Relaxed surfaces of TaZrBC (Cmcm)

Miller indices refer to the conventional cell with roughly a = 3.3 Å, b = 18.5 Å, c = 3.2 Å. A slab's termination, or an adsorbate's site, needn't be the most stable one. Unless it was free, the lattice is the bulk crystal's, which may come from another functional.

A (010) slab (2 B, 2 C, 2 Ta and 2 Zr atoms), relaxed in RPBE:
8
Lattice="3.2622 0 0 0 3.3526 0 0 0 21.8817" pbc="T T F"
C 0.816 1.676 7.506
Zr 2.447 0 7.65
Ta 0.816 1.676 9.716
B 2.447 0 10.29
B 0.816 0 11.592
Ta 2.447 1.676 12.166
Zr 0.816 0 14.232
C 2.447 1.676 14.375

A (010) slab with CO added as an adsorbate (8 B, 9 C, 1 O, 8 Ta and 8 Zr atoms), relaxed in RPBE with the first 16 atoms held:
34
Lattice="0 6.7052 0 -6.5243 -3.3526 0 0 0 21.8817" pbc="T T F"
C -5.709 -1.676 6.256
C -5.709 1.676 6.256
C -2.447 1.676 6.256
C -2.447 5.029 6.256
Zr -4.078 0 6.4
Zr -0.816 0 6.4
Zr -4.078 3.353 6.4
Zr -0.816 3.353 6.4
Ta -5.709 -1.676 8.466
Ta -5.709 1.676 8.466
Ta -2.447 1.676 8.466
Ta -2.447 5.029 8.466
B -4.078 0 9.04
B -0.816 0 9.04
B -4.078 3.353 9.04
B -0.816 3.353 9.04
B -5.706 0 10.322
B -2.45 -0.001 10.322
B -5.706 3.353 10.321
B -2.45 3.353 10.322
Ta -4.078 -1.676 10.943
Ta -4.078 1.676 10.926
Ta -0.823 1.676 10.908
Ta -0.808 5.029 10.908
Zr -5.759 0.061 12.954
Zr -2.397 0.062 12.955
Zr -5.759 3.291 12.955
Zr -2.397 3.291 12.956
C -4.078 1.676 13.116
C -0.828 1.676 13.14
C -0.803 5.028 13.14
C -4.077 -1.676 13.223
C -4.084 -1.678 14.547
O -4.088 -1.679 15.75
